Relaxed structures from a DFT study of Au on Si's site next to interstitial H in Si (Fd-3m)

They can include metastable forms, forms that only their symmetry keeps from distorting, and reference structures, such as a clean host or a free molecule. Many lattices were held, and may come from another functional. Learned potentials proposed many of the starting structures, and made any amorphous part.

A supercell with the defect (1 Au, 1 H and 215 Si atoms, charge -1, net moment 1 μB), relaxed in r2SCAN:
217
Lattice="16.3327 0 0 0 0 16.3327 0 -16.3327 0" pbc="T T T"
Si 0.681 -15.652 0.679
Si 6.125 -15.651 0.674
Si 11.566 -15.654 0.681
Si 3.405 -12.928 0.678
Si 8.848 -12.931 0.678
Si 14.29 -12.928 0.68
Si 0.681 -10.207 0.675
Si 6.125 -10.208 0.681
Si 11.568 -10.211 0.68
Si 3.401 -7.485 0.679
Si 8.846 -7.487 0.682
Si 14.29 -7.498 0.693
Si 0.679 -4.767 0.682
Si 6.122 -4.765 0.681
Si 11.566 -4.767 0.686
Si 3.405 -2.043 0.681
Si 8.835 -2.043 0.692
Si 14.29 -2.043 0.682
Si 4.768 -14.288 2.036
Si 10.207 -14.291 2.04
Si 15.654 -14.289 2.039
Si 2.045 -11.565 2.036
Si 7.488 -11.569 2.04
Si 12.931 -11.566 2.042
Si 15.653 -8.852 2.039
Si 4.763 -8.845 2.041
Si 10.209 -8.848 2.042
Si 2.042 -6.125 2.042
Si 7.485 -6.124 2.043
Si 12.929 -6.127 2.045
Si 4.767 -3.402 2.043
Si 10.206 -3.404 2.045
Si 15.652 -3.403 2.042
Si 2.044 -0.679 2.039
Si 7.479 -0.679 2.038
Si 12.929 -0.68 2.042
Si 3.409 -15.65 3.396
Si 8.836 -15.65 3.395
Si 14.291 -15.65 3.4
Si 0.682 -12.924 3.396
Si 6.126 -12.929 3.403
Si 11.569 -12.929 3.4
Si 3.402 -10.206 3.403
Si 8.848 -10.209 3.403
Si 14.29 -10.197 3.397
Si 0.681 -7.494 3.397
Si 6.124 -7.485 3.404
Si 11.568 -7.486 3.407
Si 3.403 -4.764 3.401
Si 8.846 -4.765 3.407
Si 14.289 -4.763 3.404
Si 0.682 -2.041 3.401
Si 6.135 -2.043 3.398
Si 11.569 -2.043 3.404
Si 15.653 -11.549 4.744
Si 4.781 -0.679 4.746
Si 10.194 -0.68 4.749
Si 2.048 -14.285 4.753
Si 7.486 -14.29 4.765
Si 12.93 -14.287 4.759
Si 4.765 -11.567 4.763
Si 10.21 -11.57 4.765
Si 2.042 -8.846 4.766
Si 7.487 -8.845 4.763
Si 12.93 -8.843 4.769
Si 4.763 -6.123 4.765
Si 10.21 -6.122 4.768
Si 15.651 -6.136 4.752
Si 2.044 -3.402 4.761
Si 7.489 -3.402 4.769
Si 12.935 -3.397 4.77
Si 15.654 -0.678 4.761
Si 6.125 -15.652 6.126
Si 11.549 -15.652 6.101
Si 0.688 -15.643 6.11
Si 3.404 -12.929 6.125
Si 8.847 -12.929 6.127
Si 14.295 -12.902 6.093
Si 0.68 -10.207 6.126
Si 6.125 -10.207 6.125
Si 11.569 -10.209 6.127
Si 3.402 -7.484 6.128
Si 8.847 -7.485 6.126
Si 14.289 -7.48 6.132
Si 0.678 -4.779 6.106
Si 6.123 -4.763 6.128
Si 11.573 -4.76 6.13
Si 3.426 -2.037 6.097
Si 8.853 -2.043 6.132
Si 14.296 -2.034 6.133
Si 15.661 -14.247 7.439
Si 2.079 -0.671 7.446
Si 4.763 -14.291 7.489
Si 10.21 -14.292 7.484
Si 2.042 -11.57 7.489
Si 7.486 -11.567 7.486
Si 12.934 -11.57 7.484
Si 4.765 -8.845 7.486
Si 10.211 -8.844 7.486
Si 15.652 -8.845 7.487
Si 2.039 -6.121 7.485
Si 7.488 -6.121 7.487
Si 12.94 -6.107 7.5
Si 4.761 -3.398 7.485
Si 10.227 -3.392 7.5
Si 15.683 -3.403 7.473
Si 7.488 -0.681 7.487
Si 12.925 -0.644 7.468
Si 8.851 -15.654 8.849
Si 3.396 -15.645 8.849
Si 14.303 -15.584 8.751
Si 0.688 -12.937 8.849
Si 6.126 -12.929 8.847
Si 11.575 -12.935 8.848
Si 3.404 -10.207 8.847
Si 8.847 -10.206 8.847
Si 14.293 -10.21 8.849
Si 0.678 -7.482 8.849
Si 6.126 -7.485 8.847
Si 11.57 -7.482 8.849
Si 3.397 -4.758 8.85
Si 8.852 -4.762 8.849
Si 0.742 -2.029 8.763
Si 6.123 -2.039 8.849
Si 14.295 -4.733 8.867
Si 11.602 -2.036 8.866
H 14.565 -1.724 9.343
Si 2.019 -14.314 10.232
Si 7.488 -14.292 10.207
Si 12.956 -14.303 10.195
Si 4.76 -11.573 10.21
Si 10.21 -11.569 10.206
Si 15.655 -11.575 10.207
Si 7.478 -8.855 10.211
Si 2.041 -8.846 10.207
Si 12.932 -8.846 10.208
Si 4.763 -6.123 10.207
Si 10.185 -6.148 10.214
Si 15.65 -6.117 10.208
Si 2.03 -3.377 10.199
Si 7.487 -3.401 10.208
Au 15.555 -0.762 10.191
Si 4.758 -0.678 10.207
Si 10.216 -0.683 10.207
Si 12.912 -3.423 10.278
Si 0.63 -15.707 11.53
Si 6.122 -15.652 11.569
Si 11.593 -15.668 11.566
Si 3.395 -12.938 11.561
Si 8.852 -12.935 11.569
Si 14.303 -12.945 11.572
Si 0.681 -10.211 11.569
Si 6.12 -10.214 11.569
Si 11.572 -10.211 11.569
Si 3.399 -7.482 11.569
Si 8.832 -7.501 11.574
Si 14.29 -7.483 11.57
Si 6.122 -4.761 11.569
Si 11.535 -4.799 11.574
Si 0.667 -4.743 11.569
Si 3.39 -2.031 11.574
Si 8.851 -2.043 11.57
Si 14.237 -2.108 11.695
Si 4.759 -14.29 12.929
Si 10.224 -14.3 12.92
Si 15.674 -14.31 12.923
Si 2.043 -11.574 12.929
Si 7.488 -11.572 12.928
Si 12.938 -11.575 12.925
Si 10.208 -8.852 12.931
Si 4.762 -8.846 12.928
Si 15.653 -8.846 12.928
Si 2.035 -6.112 12.922
Si 7.481 -6.125 12.932
Si 12.925 -6.13 12.938
Si 4.759 -3.396 12.926
Si 10.204 -3.408 12.937
Si 2.024 -0.66 12.925
Si 7.488 -0.68 12.927
Si 15.635 -3.436 12.984
Si 12.904 -0.701 12.977
Si 3.398 -15.656 14.29
Si 8.852 -15.654 14.288
Si 14.292 -15.653 14.289
Si 0.678 -12.935 14.29
Si 6.125 -12.931 14.288
Si 11.574 -12.934 14.288
Si 3.402 -10.209 14.289
Si 8.847 -10.212 14.292
Si 14.293 -10.21 14.29
Si 0.679 -7.482 14.289
Si 6.122 -7.487 14.292
Si 11.568 -7.493 14.295
Si 3.4 -4.76 14.289
Si 8.841 -4.765 14.295
Si 14.288 -4.795 14.326
Si 0.681 -2.043 14.291
Si 6.124 -2.04 14.29
Si 11.542 -2.044 14.323
Si 7.489 -14.291 15.646
Si 4.766 -11.567 15.649
Si 10.211 -11.572 15.649
Si 15.655 -11.57 15.65
Si 2.042 -8.844 15.647
Si 2.044 -14.289 15.651
Si 12.933 -14.294 15.652
Si 12.931 -8.851 15.654
Si 7.486 -8.847 15.652
Si 4.761 -6.123 15.65
Si 10.207 -6.126 15.653
Si 15.648 -6.146 15.673
Si 2.04 -3.4 15.654
Si 7.482 -3.402 15.655
Si 12.926 -3.408 15.66
Si 4.763 -0.678 15.65
Si 10.189 -0.686 15.671
Si 15.652 -0.681 15.652

A supercell with the defect (1 Au, 1 H and 63 Si atoms, charge -1, net moment 1 μB), relaxed in r2SCAN:
65
Lattice="10.8884 0 0 0 0 10.8885 0 -10.8885 0" pbc="T T T"
Si 6.065 -10.27 0.631
Si 0.698 -10.218 0.68
Si 3.412 -7.491 0.687
Si 8.83 -7.505 0.678
Si 0.651 -4.794 0.676
Si 6.116 -4.749 0.682
Si 8.843 -2.033 0.689
Si 3.356 -2.097 0.804
Si 4.784 -8.867 2.029
Si 10.216 -8.85 2.033
Si 2.041 -6.124 2.04
Si 7.485 -6.119 2.034
Si 10.21 -3.404 2.041
Si 7.467 -0.66 2.029
Si 4.754 -3.423 2.084
Si 2.026 -0.694 2.08
Si 3.401 -10.204 3.406
Si 8.839 -10.21 3.389
Si 0.683 -7.488 3.402
Si 6.122 -7.493 3.391
Si 3.4 -4.777 3.418
Si 8.844 -4.762 3.403
Si 0.668 -2.044 3.417
Si 6.13 -2.043 3.407
Si 4.752 -6.139 4.746
Si 10.191 -0.692 4.744
Si 2.042 -8.842 4.77
Si 7.494 -8.839 4.755
Si 10.213 -6.12 4.765
Si 2.049 -3.395 4.77
Si 7.491 -3.402 4.773
Si 4.767 -0.677 4.764
Si 0.648 -10.211 6.1
Si 6.132 -10.202 6.117
Si 3.403 -7.465 6.118
Si 8.849 -7.483 6.13
Si 0.686 -4.758 6.132
Si 6.12 -4.792 6.104
Si 3.408 -2.035 6.137
Si 8.867 -2.041 6.12
Si 4.776 -8.809 7.452
Si 10.207 -8.848 7.489
Si 2.056 -6.106 7.5
Si 7.484 -6.124 7.489
Si 4.8 -3.411 7.472
Si 10.227 -3.388 7.501
Si 7.52 -0.67 7.456
Si 2.028 -0.639 7.466
Si 3.405 -10.135 8.751
Si 0.682 -7.483 8.847
Si 8.85 -4.762 8.847
Si 6.194 -2.038 8.763
Si 8.841 -10.202 8.857
Si 6.131 -7.492 8.856
Si 3.41 -4.736 8.87
Si 0.71 -2.033 8.869
H 3.669 -1.732 9.338
Si 7.459 -8.875 10.236
Si 2.062 -8.847 10.2
Si 4.768 -6.122 10.207
Si 10.187 -6.146 10.218
Si 7.486 -3.383 10.203
Au 4.666 -0.763 10.172
Si 10.211 -0.678 10.207
Si 2.032 -3.413 10.277

A supercell with the defect (1 Au, 1 H and 63 Si atoms, charge -1, net moment 1 μB), relaxed in HSE06:
65
Lattice="10.8884 0 0 0 0 10.8885 0 -10.8885 0" pbc="T T T"
Si 6.065 -10.27 0.632
Si 0.699 -10.218 0.681
Si 3.412 -7.492 0.688
Si 8.83 -7.505 0.678
Si 0.649 -4.796 0.676
Si 6.116 -4.748 0.682
Si 8.843 -2.033 0.689
Si 3.354 -2.1 0.807
Si 4.785 -8.867 2.029
Si 10.217 -8.849 2.033
Si 2.041 -6.124 2.039
Si 7.485 -6.119 2.034
Si 10.209 -3.405 2.041
Si 7.467 -0.66 2.029
Si 4.755 -3.425 2.086
Si 2.025 -0.694 2.082
Si 3.401 -10.204 3.406
Si 8.839 -10.21 3.389
Si 0.683 -7.489 3.403
Si 6.122 -7.493 3.391
Si 3.399 -4.779 3.419
Si 8.844 -4.762 3.404
Si 0.666 -2.044 3.418
Si 6.131 -2.043 3.408
Si 4.754 -6.139 4.746
Si 10.191 -0.69 4.744
Si 2.042 -8.842 4.771
Si 7.495 -8.838 4.754
Si 10.213 -6.12 4.765
Si 2.049 -3.395 4.77
Si 7.491 -3.402 4.773
Si 4.768 -0.677 4.763
Si 0.648 -10.212 6.101
Si 6.132 -10.201 6.116
Si 3.403 -7.464 6.118
Si 8.849 -7.483 6.13
Si 0.686 -4.758 6.133
Si 6.119 -4.792 6.105
Si 3.408 -2.035 6.137
Si 8.868 -2.042 6.12
Si 4.779 -8.807 7.45
Si 10.208 -8.847 7.488
Si 2.056 -6.105 7.5
Si 7.485 -6.123 7.489
Si 4.798 -3.41 7.472
Si 10.229 -3.387 7.501
Si 7.522 -0.667 7.454
Si 2.029 -0.641 7.465
Si 3.404 -10.135 8.746
Si 0.682 -7.483 8.847
Si 8.849 -4.761 8.847
Si 6.193 -2.038 8.758
Si 8.841 -10.201 8.857
Si 6.132 -7.492 8.858
Si 3.41 -4.734 8.872
Si 0.712 -2.033 8.871
H 3.669 -1.733 9.336
Si 7.459 -8.875 10.237
Si 2.064 -8.849 10.199
Si 4.768 -6.121 10.208
Si 10.186 -6.146 10.216
Si 7.484 -3.381 10.203
Au 4.663 -0.766 10.173
Si 10.212 -0.677 10.207
Si 2.031 -3.414 10.278

A supercell with the defect (1 Au, 1 H and 63 Si atoms, charge -1, net moment 1 μB), relaxed in PBEsol:
65
Lattice="10.8884 0 0 0 0 10.8885 0 -10.8885 0" pbc="T T T"
Si 6.044 -10.29 0.604
Si 0.7 -10.218 0.681
Si 3.413 -7.488 0.693
Si 8.828 -7.507 0.683
Si 0.652 -4.793 0.668
Si 6.117 -4.747 0.682
Si 8.846 -2.033 0.693
Si 3.374 -2.078 0.811
Si 4.785 -8.878 2.022
Si 10.217 -8.851 2.035
Si 2.038 -6.118 2.04
Si 7.484 -6.116 2.036
Si 10.215 -3.406 2.041
Si 7.453 -0.661 2.021
Si 4.759 -3.421 2.092
Si 2.027 -0.688 2.088
Si 3.401 -10.199 3.414
Si 8.827 -10.209 3.381
Si 0.685 -7.488 3.403
Si 6.124 -7.503 3.384
Si 3.396 -4.773 3.418
Si 8.846 -4.76 3.404
Si 0.672 -2.047 3.418
Si 6.135 -2.045 3.416
Si 4.746 -6.147 4.735
Si 10.182 -0.697 4.733
Si 2.041 -8.837 4.78
Si 7.492 -8.84 4.759
Si 10.213 -6.12 4.765
Si 2.055 -3.388 4.777
Si 7.497 -3.403 4.782
Si 4.765 -0.679 4.77
Si 0.637 -10.214 6.093
Si 6.13 -10.204 6.122
Si 3.401 -7.458 6.126
Si 8.849 -7.482 6.132
Si 0.689 -4.756 6.131
Si 6.117 -4.801 6.096
Si 8.875 -2.044 6.128
Si 3.41 -2.032 6.153
Si 4.778 -8.805 7.455
Si 10.207 -8.849 7.489
Si 2.057 -6.096 7.507
Si 7.483 -6.124 7.489
Si 4.809 -3.414 7.475
Si 10.239 -3.388 7.507
Si 7.525 -0.669 7.459
Si 2.024 -0.631 7.469
Si 3.4 -10.125 8.754
Si 0.681 -7.481 8.844
Si 8.853 -4.763 8.844
Si 6.203 -2.041 8.765
Si 8.84 -10.198 8.861
Si 6.134 -7.493 8.861
Si 3.413 -4.725 8.876
Si 0.72 -2.03 8.876
H 3.649 -1.763 9.274
Au 4.65 -0.781 10.137
Si 7.454 -8.879 10.242
Si 2.059 -8.84 10.204
Si 4.768 -6.121 10.208
Si 10.183 -6.149 10.217
Si 7.493 -3.385 10.205
Si 10.211 -0.677 10.208
Si 2.047 -3.398 10.288

A supercell with the defect (1 Au, 1 H and 63 Si atoms, charge -1, net moment 1 μB), relaxed in RPBE:
65
Lattice="10.8884 0 0 0 0 10.8885 0 -10.8885 0" pbc="T T T"
Si 6.057 -10.277 0.623
Si 0.699 -10.217 0.68
Si 3.412 -7.489 0.689
Si 8.829 -7.506 0.681
Si 0.651 -4.794 0.671
Si 6.118 -4.747 0.681
Si 8.845 -2.033 0.691
Si 3.354 -2.099 0.821
Si 4.784 -8.871 2.027
Si 10.218 -8.85 2.034
Si 2.04 -6.121 2.039
Si 7.484 -6.117 2.035
Si 10.213 -3.406 2.04
Si 7.462 -0.66 2.026
Si 4.759 -3.424 2.091
Si 2.024 -0.689 2.088
Si 3.401 -10.2 3.411
Si 8.835 -10.209 3.386
Si 0.684 -7.488 3.403
Si 6.123 -7.496 3.388
Si 3.398 -4.776 3.418
Si 8.845 -4.76 3.403
Si 0.668 -2.045 3.418
Si 6.134 -2.042 3.412
Si 4.749 -6.143 4.741
Si 10.186 -0.694 4.739
Si 2.041 -8.84 4.776
Si 7.494 -8.838 4.756
Si 10.213 -6.119 4.765
Si 2.052 -3.391 4.772
Si 7.494 -3.402 4.778
Si 4.767 -0.677 4.767
Si 0.642 -10.212 6.096
Si 6.132 -10.201 6.118
Si 3.403 -7.462 6.121
Si 8.85 -7.481 6.131
Si 0.689 -4.756 6.132
Si 6.118 -4.796 6.1
Si 3.408 -2.033 6.144
Si 8.872 -2.042 6.124
Si 4.78 -8.804 7.452
Si 10.207 -8.847 7.489
Si 2.057 -6.101 7.503
Si 7.484 -6.123 7.489
Si 4.802 -3.413 7.472
Si 10.233 -3.388 7.504
Si 7.526 -0.666 7.455
Si 2.025 -0.637 7.466
Si 3.396 -10.123 8.746
Si 0.681 -7.481 8.845
Si 8.853 -4.763 8.846
Si 6.207 -2.046 8.755
Si 8.841 -10.198 8.86
Si 6.134 -7.491 8.86
Si 3.412 -4.73 8.872
Si 0.715 -2.031 8.872
H 3.65 -1.762 9.303
Si 7.456 -8.876 10.24
Si 2.059 -8.843 10.201
Si 4.768 -6.121 10.208
Si 10.184 -6.149 10.217
Si 7.491 -3.385 10.203
Au 4.655 -0.778 10.157
Si 10.212 -0.677 10.207
Si 2.038 -3.407 10.28
